Relaxed structures: KTa0.5Nb0.5O3/La0.5Y0.5ScO3 on KNbO3(001)

Each layer is strained to the substrate's lattice, and an alloy is one ordered cell. In a superlattice, the layers' middles were held while the interfaces relaxed.

Bulk KTa0.5Nb0.5O3, strained in its (001) plane, started from a⁻a⁻c⁻ tilts (KTa0.5Nb0.5O3), relaxed in r2SCAN:
{"group": "I4/mmm", "cell": {"a": 5.652, "c": 7.984}, "sites": [["K", "4d", 0, 0.5, 0.25], ["Nb", "2b", 0, 0, 0.5], ["O", "4e", 0, 0, 0.2498], ["O", "8h", 0.2498, 0.2498, 0], ["Ta", "2a", 0, 0, 0]]}

A superlattice of the two layers (11 K, 7 La, 5 Nb, 72 O, 13 Sc, 6 Ta and 6 Y atoms), relaxed in r2SCAN:
120
Lattice="5.652 0 0 0 5.652 0 -0.0012 0 48.0145" pbc="T T T"
Ta 5.582 0.006 0.021
O 4.028 1.106 0.041
O 4.536 4.01 0.041
O 0.149 0.012 1.942
K 0.009 2.773 2.033
O 2.733 2.84 2.058
K 2.838 5.589 2.05
O 1.419 1.411 4.042
O 4.254 1.418 3.966
Ta 2.836 2.727 3.961
O 1.413 4.254 4.039
O 4.26 4.259 3.965
Nb 0.027 5.559 4.033
K 0.002 2.8 6.002
O 2.845 2.837 6.008
K 2.836 5.63 6.004
O 5.64 5.651 5.989
Ta 0 0 7.983
O 1.411 1.412 7.984
O 4.24 1.412 7.983
Nb 2.826 2.826 7.983
O 1.411 4.24 7.984
O 4.24 4.24 7.983
O -0.001 0 9.978
K 2.826 0 9.979
K -0.001 2.826 9.98
O 2.826 2.826 9.981
Nb -0.001 0 11.975
O 1.414 1.414 11.975
O 4.237 1.414 11.976
Ta 2.825 2.826 11.975
O 1.414 4.238 11.975
O 4.237 4.238 11.976
O -0.001 0 13.972
K 2.825 0 13.972
K -0.001 2.826 13.971
O 2.825 2.826 13.97
O 1.409 1.39 15.94
O 1.407 4.218 15.941
Ta 5.651 0.089 15.96
O 4.24 1.391 15.985
Nb 2.814 2.918 15.958
O 4.234 4.217 15.983
K 2.812 0.053 17.921
K 5.65 2.871 17.933
O 2.743 2.809 17.951
O 0.067 5.633 17.95
O 4.212 1.384 19.835
O 4.249 4.231 19.833
Nb 5.611 0.1 19.955
Ta 2.842 2.943 19.952
O 1.435 1.388 20.098
O 1.481 4.302 20.111
O 3.071 2.738 21.85
O 5.331 5.611 21.864
K 0.031 2.91 22.027
La 2.791 0.217 22.078
O 1.375 1.481 23.632
O 1.84 4.542 23.663
Sc 2.822 2.797 24.034
Sc 0.091 5.58 24.026
O 4.093 1.149 24.304
O 4.564 3.925 24.536
La 2.907 5.415 25.935
O 0.56 0.277 26.013
Y 5.577 2.518 26.007
O 2.132 2.978 26
O 3.993 1.157 27.517
O 4.557 3.919 27.481
Sc 2.839 2.834 27.986
Sc 0.008 5.642 27.99
O 1.684 4.499 28.438
O 1.117 1.723 28.497
La 2.776 0.262 29.98
O 3.544 2.658 29.985
Y 0.096 3.113 29.972
O 5.088 5.333 29.988
O 1.105 1.728 31.457
O 1.684 4.512 31.543
Sc -0.001 0 31.978
Sc 2.825 2.826 31.978
O 3.966 1.14 32.413
O 4.544 3.924 32.498
O 0.557 0.32 33.982
Y 5.561 2.54 33.982
O 2.114 2.987 33.982
La 2.875 5.391 33.982
O 4.544 3.924 35.467
O 3.966 1.14 35.552
Sc -0.001 0 35.987
Sc 2.825 2.826 35.987
O 1.684 4.512 36.422
O 1.105 1.728 36.507
La 2.774 0.261 37.991
O 3.536 2.665 37.991
Y 0.089 3.112 37.991
O 5.093 5.332 37.991
O 1.105 1.73 39.467
O 1.677 4.516 39.56
Sc 5.645 0.01 39.985
Sc 2.819 2.83 39.986
O 3.966 1.154 40.431
O 4.532 3.938 40.524
O 0.549 0.34 41.984
Y 5.545 2.554 41.997
O 2.098 2.988 41.98
La 2.866 5.393 41.99
O 4.55 3.92 43.516
O 3.937 1.134 43.575
Sc 0.005 0.017 43.965
Sc 2.779 2.828 43.979
O 1.705 4.56 44.36
O 1.063 1.76 44.52
La 2.773 0.239 45.979
O 3.43 2.7 45.955
Y 5.643 3.112 46.016
O 5.179 5.409 45.979
O 1.131 1.554 47.521
O 1.514 4.42 47.549
Sc 2.857 2.861 48.003
